Relaxed structures from a DFT study of interstitial H at the (211) twin boundary in C11b MoSi2

They can include metastable forms and reference structures, such as a clean host or a free molecule. Learned potentials proposed many of the starting structures, and made any amorphous part.

A slab (HMo54Si108), relaxed in r2SCAN with the first 27 atoms held:
163
Lattice="9.3072 3.9741 0 -2.8638 7.9482 0 0 0 37.88" pbc="T T F"
Si 3.594 4.459 16.245
Si -1.418 8.433 16.245
Si 5.742 8.433 16.245
Mo 1.453 3.088 16.674
Mo 3.601 7.062 16.674
Mo 5.749 11.036 16.674
Si 1.408 5.668 17.004
Si 8.568 5.668 17.004
Si 3.556 9.642 17.004
Si 2.414 1.414 18.241
Mo 4.373 2.893 18.238
Si -0.395 4.103 18.222
Si 6.764 4.103 18.222
Si 4.562 5.388 18.241
Mo -0.639 6.867 18.238
Mo 6.521 6.867 18.238
Si 1.752 8.077 18.222
Si 6.71 9.362 18.241
Si 1.387 5.667 19.472
Si 8.547 5.667 19.472
Si 3.535 9.641 19.472
Mo 1.431 3.083 19.799
Mo 3.579 7.056 19.799
Mo 5.727 11.031 19.799
Si 3.576 4.454 20.228
Si -1.435 8.428 20.228
Si 5.724 8.428 20.228
Si 4.768 6.337 6.445
Si 2.691 2.353 6.489
Si 6.979 10.31 6.469
H 6.353 4.301 6.611
Mo 0.68 0.853 6.977
Mo 2.817 4.826 6.968
Mo 4.981 8.807 6.982
Si 0.677 3.498 7.38
Si 7.849 3.483 7.38
Si 2.81 7.466 7.383
Si 0.736 5.98 7.829
Si 2.88 9.917 7.836
Si 7.945 6.026 7.86
Mo -1.426 4.643 8.311
Mo 5.753 4.631 8.264
Mo 0.713 8.61 8.305
Si 3.598 3.227 8.669
Si -1.417 7.194 8.675
Si 5.754 7.192 8.657
Si 1.425 1.8 9.204
Si 3.583 5.764 9.19
Si 5.723 9.743 9.213
Mo 1.435 4.367 9.722
Mo 8.585 4.369 9.712
Mo 3.584 8.336 9.72
Si 6.447 2.964 10.149
Si -0.709 2.973 10.161
Si 1.439 6.938 10.151
Si -0.712 5.512 10.589
Si 6.449 5.51 10.589
Si 1.431 9.482 10.581
Mo 4.308 4.109 11.084
Mo -0.706 8.085 11.09
Mo 6.452 8.084 11.086
Si 2.161 2.712 11.556
Si 4.31 6.685 11.553
Si 6.457 10.663 11.559
Si 0.007 1.277 12.023
Si 2.157 5.254 12.023
Si 4.302 9.226 12.025
Mo 0.007 3.853 12.502
Mo 7.168 3.852 12.501
Mo 2.157 7.827 12.501
Si 5.029 2.457 12.978
Si 0.018 6.432 12.982
Si 7.177 6.431 12.982
Si 5.015 4.998 13.398
Si 0.003 8.972 13.399
Si 7.161 8.973 13.4
Mo 2.876 3.589 13.908
Mo -2.135 7.563 13.91
Mo 5.024 7.563 13.908
Si 0.734 2.193 14.389
Si 2.881 6.167 14.389
Si 5.028 10.142 14.389
Si 0.7 4.724 14.808
Si 7.858 4.723 14.808
Si 2.847 8.698 14.807
Mo 5.726 3.331 15.302
Mo 0.715 7.305 15.302
Mo 7.874 7.305 15.301
Si 3.62 1.928 15.788
Si -1.392 5.902 15.788
Si 5.767 5.901 15.788
Si 3.602 1.922 20.686
Si -1.41 5.896 20.686
Si 5.75 5.896 20.686
Mo 5.707 3.323 21.183
Mo 0.696 7.297 21.183
Mo 7.855 7.297 21.183
Si 0.679 4.715 21.666
Si 7.839 4.715 21.666
Si 2.827 8.689 21.666
Si 0.712 2.184 22.085
Si 2.86 6.158 22.085
Si 5.008 10.132 22.085
Mo 2.852 3.579 22.563
Mo -2.159 7.553 22.563
Mo 5 7.553 22.563
Si 4.992 4.992 23.072
Si -0.02 8.966 23.072
Si 7.139 8.966 23.072
Si 5.009 2.45 23.49
Si -0.003 6.424 23.49
Si 7.157 6.424 23.49
Mo -0.01 3.844 23.987
Mo 7.15 3.844 23.987
Mo 2.138 7.818 23.987
Si -0.012 1.265 24.46
Si 2.135 5.239 24.46
Si 4.283 9.214 24.46
Si 2.134 2.702 24.927
Si 4.282 6.676 24.927
Si 6.43 10.65 24.927
Mo 4.28 4.099 25.375
Mo -0.732 8.073 25.375
Mo 6.427 8.073 25.375
Si -0.727 5.498 25.857
Si 6.433 5.498 25.857
Si 1.421 9.472 25.857
Si -0.726 2.953 26.328
Si 6.433 2.953 26.328
Si 1.422 6.927 26.328
Mo 1.422 4.353 26.795
Mo 8.582 4.353 26.795
Mo 3.57 8.327 26.795
Si 1.409 1.777 27.302
Si 3.557 5.751 27.302
Si 5.705 9.725 27.302
Si 3.562 3.21 27.734
Si -1.45 7.184 27.734
Si 5.709 7.184 27.734
Mo -1.455 4.61 28.162
Mo 5.704 4.61 28.162
Mo 0.693 8.584 28.162
Si 0.686 6.016 28.679
Si 7.845 6.016 28.679
Si 2.833 9.99 28.679
Si 0.719 3.464 29.204
Si 7.879 3.464 29.204
Si 2.867 7.438 29.204
Mo 0.695 0.905 29.585
Mo 2.843 4.879 29.585
Mo 4.991 8.853 29.585
Si 2.867 2.246 30.057
Si -2.145 6.22 30.057
Si 5.014 6.22 30.057
Si 4.95 3.736 30.502
Si -0.062 7.71 30.502
Si 7.098 7.71 30.502
Mo -0.051 5.069 30.897
Mo 7.109 5.069 30.897
Mo 2.097 9.043 30.897
Si -0.204 2.601 31.383
Si 1.944 6.575 31.383
Si 4.092 10.549 31.383

A slab (HMo54Si108), relaxed in r2SCAN with the first 27 atoms held:
163
Lattice="9.3072 3.9741 0 -2.8638 7.9482 0 0 0 37.88" pbc="T T F"
Si 3.594 4.459 16.245
Si -1.418 8.433 16.245
Si 5.742 8.433 16.245
Mo 1.453 3.088 16.674
Mo 3.601 7.062 16.674
Mo 5.749 11.036 16.674
Si 1.408 5.668 17.004
Si 8.568 5.668 17.004
Si 3.556 9.642 17.004
Si 2.414 1.414 18.241
Mo 4.373 2.893 18.238
Si -0.395 4.103 18.222
Si 6.764 4.103 18.222
Si 4.562 5.388 18.241
Mo -0.639 6.867 18.238
Mo 6.521 6.867 18.238
Si 1.752 8.077 18.222
Si 6.71 9.362 18.241
Si 1.387 5.667 19.472
Si 8.547 5.667 19.472
Si 3.535 9.641 19.472
Mo 1.431 3.083 19.799
Mo 3.579 7.056 19.799
Mo 5.727 11.031 19.799
Si 3.576 4.454 20.228
Si -1.435 8.428 20.228
Si 5.724 8.428 20.228
Si 2.625 2.334 6.434
Si 4.844 6.326 6.485
H 0.958 8.848 6.503
Si 6.981 10.309 6.49
Mo 0.659 0.858 6.979
Mo 2.85 4.808 6.971
Mo 4.977 8.794 6.984
Si 0.663 3.503 7.383
Si 7.83 3.489 7.382
Si 2.85 7.441 7.402
Si 0.753 5.965 7.804
Si 7.891 5.981 7.834
Si 2.939 9.975 7.862
Mo -1.434 4.643 8.302
Mo 5.736 4.637 8.313
Mo 0.74 8.615 8.258
Si 3.607 3.212 8.66
Si -1.412 7.201 8.671
Si 5.75 7.192 8.682
Si 1.421 1.793 9.195
Si 3.578 5.768 9.205
Si 5.721 9.746 9.207
Mo 1.439 4.366 9.711
Mo 8.594 4.366 9.726
Mo 3.573 8.34 9.72
Si 1.432 6.935 10.148
Si -0.711 2.968 10.15
Si 6.45 2.968 10.163
Si -0.715 5.51 10.58
Si 6.448 5.509 10.59
Si 1.43 9.483 10.588
Mo 4.303 4.109 11.086
Mo -0.705 8.083 11.084
Mo 6.455 8.084 11.091
Si 2.162 2.711 11.549
Si 4.308 6.686 11.559
Si 6.456 10.658 11.558
Si 0.008 1.281 12.025
Si 2.154 5.252 12.023
Si 4.303 9.225 12.027
Mo 0.009 3.853 12.499
Mo 7.166 3.852 12.503
Mo 2.156 7.825 12.502
Si 5.029 2.457 12.981
Si 0.018 6.431 12.979
Si 7.177 6.431 12.983
Si 5.013 4.998 13.4
Si 0.002 8.972 13.397
Si 7.164 8.972 13.4
Mo 2.875 3.588 13.908
Mo -2.136 7.562 13.909
Mo 5.025 7.562 13.91
Si 0.733 2.193 14.389
Si 2.88 6.168 14.389
Si 5.029 10.141 14.39
Si 0.699 4.723 14.807
Si 7.859 4.723 14.809
Si 2.846 8.696 14.807
Mo 5.725 3.33 15.302
Mo 0.713 7.304 15.302
Mo 7.875 7.305 15.302
Si 3.619 1.927 15.788
Si -1.392 5.902 15.788
Si 5.768 5.902 15.788
Si 3.603 1.924 20.686
Si -1.409 5.898 20.686
Si 5.75 5.897 20.686
Mo 5.708 3.325 21.182
Mo 0.696 7.299 21.182
Mo 7.856 7.299 21.182
Si 0.68 4.717 21.666
Si 7.839 4.717 21.666
Si 2.828 8.691 21.666
Si 0.713 2.186 22.085
Si 2.861 6.16 22.085
Si 5.009 10.134 22.085
Mo 2.853 3.582 22.563
Mo -2.158 7.556 22.563
Mo 5.001 7.556 22.563
Si 4.992 4.995 23.072
Si -0.019 8.969 23.072
Si 7.14 8.969 23.072
Si 5.01 2.453 23.489
Si -0.002 6.427 23.489
Si 7.157 6.427 23.489
Mo -0.009 3.848 23.987
Mo 7.151 3.848 23.987
Mo 2.139 7.822 23.987
Si -0.011 1.27 24.459
Si 2.136 5.244 24.459
Si 4.284 9.218 24.459
Si 2.135 2.707 24.926
Si 4.283 6.681 24.926
Si 6.431 10.655 24.926
Mo 4.281 4.104 25.375
Mo -0.731 8.078 25.375
Mo 6.429 8.078 25.375
Si -0.726 5.504 25.856
Si 6.434 5.504 25.856
Si 1.422 9.478 25.856
Si -0.725 2.96 26.327
Si 6.434 2.959 26.327
Si 1.423 6.934 26.327
Mo 1.424 4.36 26.794
Mo 8.583 4.36 26.794
Mo 3.572 8.334 26.794
Si 1.411 1.784 27.301
Si 3.559 5.758 27.301
Si 5.706 9.732 27.301
Si 3.563 3.217 27.734
Si -1.448 7.191 27.734
Si 5.711 7.191 27.734
Mo -1.453 4.617 28.161
Mo 5.706 4.617 28.161
Mo 0.695 8.591 28.161
Si 0.687 6.024 28.678
Si 7.847 6.024 28.678
Si 2.835 9.998 28.678
Si 0.721 3.472 29.203
Si 7.88 3.472 29.203
Si 2.869 7.446 29.203
Mo 0.697 0.913 29.584
Mo 2.845 4.887 29.584
Mo 4.993 8.861 29.584
Si 2.868 2.254 30.057
Si -2.143 6.228 30.057
Si 5.016 6.228 30.057
Si 4.952 3.744 30.501
Si -0.06 7.718 30.501
Si 7.099 7.718 30.501
Mo -0.049 5.078 30.896
Mo 7.111 5.077 30.896
Mo 2.099 9.052 30.896
Si -0.202 2.609 31.382
Si 1.946 6.583 31.382
Si 4.094 10.557 31.382
